Relaxed structures: amorphous La0.7P0.3O1.8 on 4H-SiC

The learned potential PET-MAD made the insulator by melting and quenching. DFT then relaxed each cell, the stacks only partly.

A periodic stack with two interfaces, and hydrogen caps where the channel is cut (C120H24La21O66P9Si120), relaxed in r2SCAN:
360
Lattice="9.2284 5.328 0 -9.2284 5.328 0 0 0 45.4609" pbc="T T T"
Si -1.541 2.702 0.021
Si 6.137 5.394 0.031
Si -0.005 10.632 0.013
Si -1.486 8.067 0.06
C 1.497 4.434 0.541
Si -3.07 5.307 0.483
C 0.008 1.763 0.569
C 3.079 1.785 0.574
C -7.666 4.445 0.56
C 4.604 4.444 0.602
C -3.036 7.122 0.609
C 0.03 7.15 0.618
C 3.117 7.102 0.618
C -3.051 1.809 0.686
C -4.617 4.433 0.691
C -1.515 4.455 0.723
C 7.683 4.474 0.666
Si -3.076 1.777 2.527
Si 0.004 1.767 2.487
Si 3.067 1.782 2.477
Si -7.686 4.441 2.476
Si 1.533 4.437 2.467
Si 4.603 4.445 2.487
Si 7.694 4.449 2.532
Si 0.015 7.116 2.504
Si 3.087 7.098 2.49
Si -4.624 4.428 2.57
Si -1.527 4.435 2.589
Si -3.068 7.117 2.561
C -1.538 0.888 3.142
C 1.538 0.888 3.142
C -6.152 3.552 3.142
C -3.076 3.552 3.142
C 0 3.552 3.142
C 3.076 3.552 3.142
C 6.152 3.552 3.142
C -4.614 6.216 3.142
C -1.538 6.216 3.142
C 1.538 6.216 3.142
C 4.614 6.216 3.142
C 0 8.88 3.142
Si -1.538 0.888 5.036
Si 1.538 0.888 5.036
Si -6.152 3.552 5.036
Si -3.076 3.552 5.036
Si 0 3.552 5.036
Si 3.076 3.552 5.036
Si 6.152 3.552 5.036
Si -4.614 6.216 5.036
Si -1.538 6.216 5.036
Si 1.538 6.216 5.036
Si 4.614 6.216 5.036
Si 0 8.88 5.036
C -3.076 1.776 5.666
C 0 1.776 5.666
C 3.076 1.776 5.666
C -7.69 4.44 5.666
C -4.614 4.44 5.666
C -1.538 4.44 5.666
C 1.538 4.44 5.666
C 4.614 4.44 5.666
C 7.69 4.44 5.666
C -3.076 7.104 5.666
C 0 7.104 5.666
C 3.076 7.104 5.666
Si -3.076 1.776 7.554
Si 0 1.776 7.554
Si 3.076 1.776 7.554
Si -7.69 4.44 7.554
Si -4.614 4.44 7.554
Si -1.538 4.44 7.554
Si 1.538 4.44 7.554
Si 4.614 4.44 7.554
Si 7.69 4.44 7.554
Si -3.076 7.104 7.554
Si 0 7.104 7.554
Si 3.076 7.104 7.554
C 0 0 8.178
C -4.614 2.664 8.178
C -1.538 2.664 8.178
C 1.538 2.664 8.178
C 4.614 2.664 8.178
C -6.152 5.328 8.178
C -3.076 5.328 8.178
C 0 5.328 8.178
C 3.076 5.328 8.178
C 6.152 5.328 8.178
C -1.538 7.992 8.178
C 1.538 7.992 8.178
Si 0 0 10.071
Si -4.614 2.664 10.071
Si -1.538 2.664 10.071
Si 1.538 2.664 10.071
Si 4.614 2.664 10.071
Si -6.152 5.328 10.071
Si -3.076 5.328 10.071
Si 0 5.328 10.071
Si 3.076 5.328 10.071
Si 6.152 5.328 10.071
Si -1.538 7.992 10.071
Si 1.538 7.992 10.071
C -3.076 1.776 10.702
C 0 1.776 10.702
C 3.076 1.776 10.702
C -7.69 4.44 10.702
C -4.614 4.44 10.702
C -1.538 4.44 10.702
C 1.538 4.44 10.702
C 4.614 4.44 10.702
C 7.69 4.44 10.702
C -3.076 7.104 10.702
C 0 7.104 10.702
C 3.076 7.104 10.702
H -3.076 1.776 11.772
H 0 1.776 11.772
H 3.076 1.776 11.772
H -7.69 4.44 11.772
H -4.614 4.44 11.772
H -1.538 4.44 11.772
H 1.538 4.44 11.772
H 4.614 4.44 11.772
H 7.69 4.44 11.772
H -3.076 7.104 11.772
H 0 7.104 11.772
H 3.076 7.104 11.772
H -3.076 1.776 15.632
H 0 1.776 15.632
H 3.076 1.776 15.632
H -7.69 4.44 15.632
H -4.614 4.44 15.632
H -1.538 4.44 15.632
H 1.538 4.44 15.632
H 4.614 4.44 15.632
H 7.69 4.44 15.632
H -3.076 7.104 15.632
H 0 7.104 15.632
H 3.076 7.104 15.632
C -3.076 1.776 16.702
C 0 1.776 16.702
C 3.076 1.776 16.702
C -7.69 4.44 16.702
C -4.614 4.44 16.702
C -1.538 4.44 16.702
C 1.538 4.44 16.702
C 4.614 4.44 16.702
C 7.69 4.44 16.702
C -3.076 7.104 16.702
C 0 7.104 16.702
C 3.076 7.104 16.702
Si 0 0 17.333
Si -4.614 2.664 17.333
Si -1.538 2.664 17.333
Si 1.538 2.664 17.333
Si 4.614 2.664 17.333
Si -6.152 5.328 17.333
Si -3.076 5.328 17.333
Si 0 5.328 17.333
Si 3.076 5.328 17.333
Si 6.152 5.328 17.333
Si -1.538 7.992 17.333
Si 1.538 7.992 17.333
C 0 0 19.227
C -4.614 2.664 19.227
C -1.538 2.664 19.227
C 1.538 2.664 19.227
C 4.614 2.664 19.227
C -6.152 5.328 19.227
C -3.076 5.328 19.227
C 0 5.328 19.227
C 3.076 5.328 19.227
C 6.152 5.328 19.227
C -1.538 7.992 19.227
C 1.538 7.992 19.227
Si -3.076 1.776 19.85
Si 0 1.776 19.85
Si 3.076 1.776 19.85
Si -7.69 4.44 19.85
Si -4.614 4.44 19.85
Si -1.538 4.44 19.85
Si 1.538 4.44 19.85
Si 4.614 4.44 19.85
Si 7.69 4.44 19.85
Si -3.076 7.104 19.85
Si 0 7.104 19.85
Si 3.076 7.104 19.85
C -3.076 1.776 21.738
C 0 1.776 21.738
C 3.076 1.776 21.738
C -7.69 4.44 21.738
C -4.614 4.44 21.738
C -1.538 4.44 21.738
C 1.538 4.44 21.738
C 4.614 4.44 21.738
C 7.69 4.44 21.738
C -3.076 7.104 21.738
C 0 7.104 21.738
C 3.076 7.104 21.738
Si -1.538 0.888 22.369
Si 1.538 0.888 22.369
Si -6.152 3.552 22.369
Si -3.076 3.552 22.369
Si 0 3.552 22.369
Si 3.076 3.552 22.369
Si 6.152 3.552 22.369
Si -4.614 6.216 22.369
Si -1.538 6.216 22.369
Si 1.538 6.216 22.369
Si 4.614 6.216 22.369
Si 0 8.88 22.369
C -1.538 0.888 24.262
C 1.538 0.888 24.262
C -6.152 3.552 24.262
C -3.076 3.552 24.262
C 0 3.552 24.262
C 3.076 3.552 24.262
C 6.152 3.552 24.262
C -4.614 6.216 24.262
C -1.538 6.216 24.262
C 1.538 6.216 24.262
C 4.614 6.216 24.262
C 0 8.88 24.262
Si 0.012 1.775 24.876
Si 3.075 1.782 24.918
Si -4.623 4.436 24.91
Si -1.537 4.439 24.864
Si 1.542 4.433 24.91
Si 4.611 4.434 24.909
Si -3.089 7.101 24.866
Si 0.01 7.099 24.868
Si 3.069 7.107 24.911
Si 6.137 7.102 24.878
Si -1.54 9.765 24.86
Si 1.539 9.76 24.912
C 0.003 1.766 26.814
C 3.067 1.774 26.801
C -4.63 4.431 26.786
C -1.541 4.43 26.765
C 1.529 4.424 26.785
C 4.614 4.426 26.77
C 7.677 4.432 26.756
C -3.095 7.083 26.771
C -0.006 7.08 26.776
C 3.051 7.093 26.786
C 6.125 7.093 26.822
C 1.517 9.749 26.781
Si -1.552 2.656 27.104
Si -1.551 7.972 27.056
Si 1.558 2.672 27.438
Si -6.185 5.316 27.449
Si -3.085 5.297 27.43
Si 3.082 5.305 27.436
Si 4.554 7.997 27.413
Si -0.013 10.621 27.433
Si 4.602 2.669 27.463
Si -0.001 5.299 27.452
Si 6.133 5.287 27.459
Si 1.521 7.983 27.473
O 3.102 5.24 29.025
O -6.249 5.3 29.04
O -3 5.306 29.005
O -0.02 5.321 29.034
O 6.21 5.273 29.038
O 9.11 5.314 29.017
O 4.427 7.957 29.041
O 1.533 2.641 29.101
O -4.542 7.949 29.067
O 1.402 7.921 29.087
La -4.43 5.948 30.608
La 1.469 5.893 30.631
P 4.492 7.928 30.606
La 1.138 9.8 30.626
P 1.586 2.677 30.662
La 5.013 4.378 30.733
O -3.319 2.942 30.965
O -5.712 3.699 31.124
O 3.955 6.609 31.141
O 2.123 1.357 31.239
O 2.641 3.712 31.169
O 0.282 3.121 31.264
O -3.632 7.759 31.803
O 0.909 7.751 32.144
O 7.089 6.096 32.775
O 0.243 10.406 32.846
O -3.875 5.071 32.889
La -2.31 3.299 33.097
O 1.077 5.572 33.276
P 0.539 7.013 33.498
P -0.829 0.527 33.591
La 2.142 2.87 33.636
La -5.933 3.869 33.614
O -0.959 7.026 33.789
O 4.965 7.632 33.786
O 4.198 3.862 33.91
O -0.307 1.938 33.996
La -3.501 7.081 33.975
O -6.193 6.241 34.325
O 1.296 7.801 34.617
O 7.857 5.066 34.82
La 5.397 5.623 34.773
O -2.716 4.086 35.56
O -5.232 3.788 35.857
O -2.406 8.1 36.1
P -3.817 3.512 36.439
O -4.764 7.476 36.398
La -0.172 8.956 36.429
O 0.647 0.385 36.687
O 5.584 7.32 36.669
La -6.354 5.722 36.787
P -3.612 8.251 37.042
O 5.256 4.411 37.159
O -3.883 4.241 37.821
O 2.812 6.743 38.236
O 1.931 9.131 38.309
O 0.308 7.264 38.442
O -3.291 7.556 38.399
O 2.17 1.719 38.568
O -1.177 9.895 38.556
La -0.029 1.129 38.811
P 1.765 7.685 38.829
La 5.031 6.281 38.937
La -2.28 4.553 39.503
O -2.053 2.334 39.601
La 3.835 2.322 39.9
O 4.697 4.367 40.031
La -1.512 8.219 39.992
O 1.903 7.633 40.382
O -1.055 5.905 41.057
O 4.667 6.809 41.331
O -3.412 7.455 41.256
O -3.579 4.336 41.372
O 0.114 2.134 41.571
O 2.147 3.659 41.581
O -6.788 6.528 41.637
O 7.385 4.703 41.889
O 0.091 8.613 41.956
P 1.525 2.325 42.112
La 1.055 6.043 42.148
La -2.44 2.012 42.156
La -5.832 3.542 42.169
La 4.688 4.491 42.362
La -2.85 6.042 42.775
P -0.839 9.386 42.849
O 1.507 2.466 43.699
O -4.416 2.775 43.843
O -5.83 5.195 43.822
O 2.948 5.304 43.776
O -4.406 7.895 43.827
O 1.73 7.857 43.778
O -1.523 8.309 43.824
O -0.154 10.436 43.779
O -1.52 2.997 43.922
O 6.147 5.543 43.9
O -0.393 5.568 43.865
Si 1.534 2.641 45.358
Si -4.558 2.66 45.437
Si 4.62 2.67 45.415
Si -6.1 5.331 45.386
Si 3.053 5.339 45.39
Si -0.056 5.384 45.44
Si 1.616 7.975 45.383
